Relaxed structures: In0.625Ga0.375As0.8125P0.1875/In0.375Al0.625As on InP(001)

Each layer is strained to the substrate's lattice, and an alloy is one quasirandom cell.

A superlattice of the two layers (Al15As43Ga9In24P5), relaxed in r2SCAN:
96
Lattice="8.3226 0 0 0 8.3226 0 0 0 34.9059" pbc="T T T"
In 8.319 4.248 0.728
Ga 4.166 4.269 0.752
In 4.203 8.212 0.796
In 8.277 8.214 0.775
As 2.177 4.298 2.199
As 6.146 4.293 2.207
As 2.07 8.183 2.314
P 6.25 8.176 2.321
In 6.202 2.064 3.624
In 2.123 2.112 3.654
Ga 6.258 6.243 3.715
Ga 2.063 6.203 3.751
P 8.316 6.144 5.021
As 8.315 2.18 5.135
As 4.167 6.243 5.121
As 4.17 2.069 5.265
Ga 4.168 4.197 6.54
Ga 8.316 4.232 6.469
In 0.001 8.259 6.505
Ga 4.161 8.278 6.562
As 2.063 4.19 7.866
As 6.26 4.191 7.867
As 2.174 8.305 7.985
As 6.15 8.305 7.983
In 2.114 2.12 9.495
In 6.209 2.126 9.486
In 2.072 6.212 9.532
In 6.249 6.207 9.524
As 8.317 2.062 11.026
P 8.316 6.247 10.987
As 4.166 6.147 11.096
As 4.168 2.185 11.152
In 8.321 4.218 12.505
Ga 4.166 4.206 12.57
In 4.201 8.29 12.605
In 8.282 8.25 12.55
As 6.159 4.25 14.004
As 2.166 4.254 14
As 2.062 8.227 14.11
P 6.261 8.217 14.11
In 2.106 2.112 15.52
In 6.219 2.061 15.48
Ga 2.064 6.208 15.497
Ga 6.258 6.248 15.458
P 8.314 6.138 16.761
As 4.17 6.247 16.864
As 8.311 2.178 17.03
As 4.174 2.072 17.121
Al 4.173 4.237 18.321
Al 8.311 4.287 18.275
In 0.001 8.199 18.312
Al 4.163 8.245 18.343
As 2.073 4.31 19.643
As 6.25 4.31 19.665
As 2.185 8.196 19.784
As 6.14 8.195 19.786
In 2.106 2.13 21.137
In 6.217 2.125 21.144
Al 2.112 6.208 21.213
Al 6.211 6.212 21.222
As 0.002 6.235 22.523
As 4.16 6.126 22.635
As 0.002 2.08 22.66
As 4.16 2.19 22.754
In 0 4.192 24.174
Al 4.161 4.184 24.165
In 0.001 8.284 24.167
In 4.16 8.294 24.159
As 2.191 4.171 25.645
As 6.132 4.171 25.645
As 2.083 8.318 25.756
As 6.24 8.318 25.755
Al 2.111 2.113 27.043
Al 6.211 2.114 27.045
Al 2.112 6.214 27.038
Al 6.21 6.213 27.04
As 0.001 6.13 28.325
As 0.001 2.189 28.359
As 4.159 6.239 28.433
As 4.16 2.082 28.466
Al 0.004 4.18 29.811
Al 4.157 4.181 29.815
In 0 8.303 29.814
Al 4.16 8.301 29.815
As 2.082 4.235 31.179
As 6.24 4.238 31.158
As 2.193 8.244 31.273
As 6.128 8.246 31.27
Al 6.212 6.207 32.637
In 2.125 2.103 32.741
In 6.197 2.117 32.722
Al 2.111 6.215 32.652
As 8.315 6.246 33.937
As 4.169 6.143 34.054
As 8.313 2.058 34.233
As 4.17 2.174 34.376
